Relaxed crystal structures

Ni7B (P63/mmc), relaxed in r2SCAN:
{"group": "P6_3/mmc", "cell": {"a": 2.48, "c": 29.969}, "sites": [["Ni", "2a", 0, 0, 0], ["Ni", "4e", 0, 0, 0.1338], ["Ni", "4f", "1/3", "2/3", 0.0668], ["Ni", "4f", "1/3", "2/3", 0.2029], ["B", "2b", 0, 0, 0.25]]}

Ni7B (Cmcm), relaxed in r2SCAN:
{"group": "Cmcm", "cell": {"a": 2.554, "b": 8.25, "c": 15.018}, "sites": [["Ni", "8f", 0, 0.137, 0.0295], ["Ni", "8f", 0, 0.4201, 0.1051], ["Ni", "8f", 0, 0.6924, 0.1663], ["Ni", "4c", 0, 0.9788, 0.25], ["B", "4c", 0, 0.2964, 0.25]]}

Ni7B (Cmcm), relaxed in r2SCAN:
{"group": "Cmcm", "cell": {"a": 3.244, "b": 7.794, "c": 12.519}, "sites": [["Ni", "8f", 0, 0.1456, 0.0296], ["Ni", "8f", 0, 0.4503, 0.1013], ["Ni", "8f", 0, 0.7473, 0.1582], ["Ni", "4c", 0, 0.041, 0.25], ["B", "4c", 0, 0.3337, 0.25]]}

Ni7B (R-3), relaxed in r2SCAN:
{"group": "R-3", "cell": {"a": 6.671, "c": 6.284}, "sites": [["Ni", "3b", 0, 0, 0.5], ["Ni", "18f", 0.7511, 0.7964, 0.1798], ["B", "3a", 0, 0, 0]]}

Ni7B (Pnma), relaxed in r2SCAN:
{"group": "Pnma", "cell": {"a": 4.977, "b": 14.778, "c": 4.318}, "sites": [["Ni", "8d", 0.1871, 0.0292, 0.3501], ["Ni", "8d", 0.0422, 0.1056, 0.8411], ["Ni", "8d", 0.9095, 0.1659, 0.3407], ["Ni", "4c", 0.757, 0.25, 0.8588], ["B", "4c", 0.6101, 0.25, 0.4356]]}

Ni7B (C2/m), relaxed in r2SCAN:
{"group": "C2/m", "cell": {"a": 8.224, "b": 2.544, "c": 30.316, "beta": 84.45}, "sites": [["Ni", "4i", 0.1308, 0, 0.0151], ["Ni", "4i", 0.401, 0, 0.0561], ["Ni", "4i", 0.093, 0, 0.1001], ["Ni", "4i", 0.8122, 0, 0.1271], ["Ni", "4i", 0.4984, 0, 0.1728], ["Ni", "4i", 0.7628, 0, 0.2114], ["Ni", "4i", 0.0237, 0, 0.2445], ["Ni", "4i", 0.2902, 0, 0.2798], ["Ni", "4i", 0.5535, 0, 0.3123], ["Ni", "4i", 0.8167, 0, 0.3473], ["Ni", "4i", 0.0792, 0, 0.3807], ["Ni", "4i", 0.3422, 0, 0.415], ["Ni", "4i", 0.6054, 0, 0.4489], ["Ni", "4i", 0.8685, 0, 0.483], ["B", "4i", 0.713, 0, 0.0583], ["B", "4i", 0.1858, 0, 0.1669]]}

Ni7B (C2/m), relaxed in r2SCAN:
{"group": "C2/m", "cell": {"a": 8.217, "b": 2.545, "c": 45.397, "beta": 94.6}, "sites": [["Ni", "4i", 0.8682, 0, 0.0095], ["Ni", "4i", 0.5914, 0, 0.0381], ["Ni", "4i", 0.8904, 0, 0.0659], ["Ni", "4i", 0.1714, 0, 0.0857], ["Ni", "4i", 0.4697, 0, 0.1133], ["Ni", "4i", 0.1915, 0, 0.1425], ["Ni", "4i", 0.9282, 0, 0.1606], ["Ni", "4i", 0.6445, 0, 0.1909], ["Ni", "4i", 0.9343, 0, 0.2168], ["Ni", "4i", 0.2168, 0, 0.2388], ["Ni", "4i", 0.5063, 0, 0.2623], ["Ni", "4i", 0.7909, 0, 0.284], ["Ni", "4i", 0.0768, 0, 0.3073], ["Ni", "4i", 0.3612, 0, 0.3296], ["Ni", "4i", 0.6465, 0, 0.3525], ["Ni", "4i", 0.9317, 0, 0.3751], ["Ni", "4i", 0.2169, 0, 0.3979], ["Ni", "4i", 0.502, 0, 0.4205], ["Ni", "4i", 0.7872, 0, 0.4433], ["Ni", "4i", 0.0723, 0, 0.4659], ["Ni", "4i", 0.3575, 0, 0.4887], ["B", "4i", 0.278, 0, 0.0375], ["B", "4i", 0.7827, 0, 0.1144], ["B", "4i", 0.3281, 0, 0.1871]]}

Ni7B (P4/mbm), relaxed in r2SCAN:
{"group": "P4/mbm", "cell": {"a": 4.896, "c": 26.253}, "sites": [["Ni", "4g", 0.1697, 0.6697, 0], ["Ni", "8k", 0.3314, 0.8314, 0.0807], ["Ni", "8k", 0.1986, 0.6986, 0.1635], ["Ni", "4e", 0, 0, 0.2325], ["Ni", "4f", 0, 0.5, 0.2357], ["Ni", "8k", 0.2505, 0.7505, 0.3002], ["Ni", "4e", 0, 0, 0.3667], ["Ni", "4f", 0, 0.5, 0.3669], ["Ni", "8k", 0.2499, 0.7499, 0.4335], ["Ni", "2b", 0, 0, 0.5], ["Ni", "2c", 0, 0.5, 0.5], ["B", "4e", 0, 0, 0.0407], ["B", "4e", 0, 0, 0.1218]]}
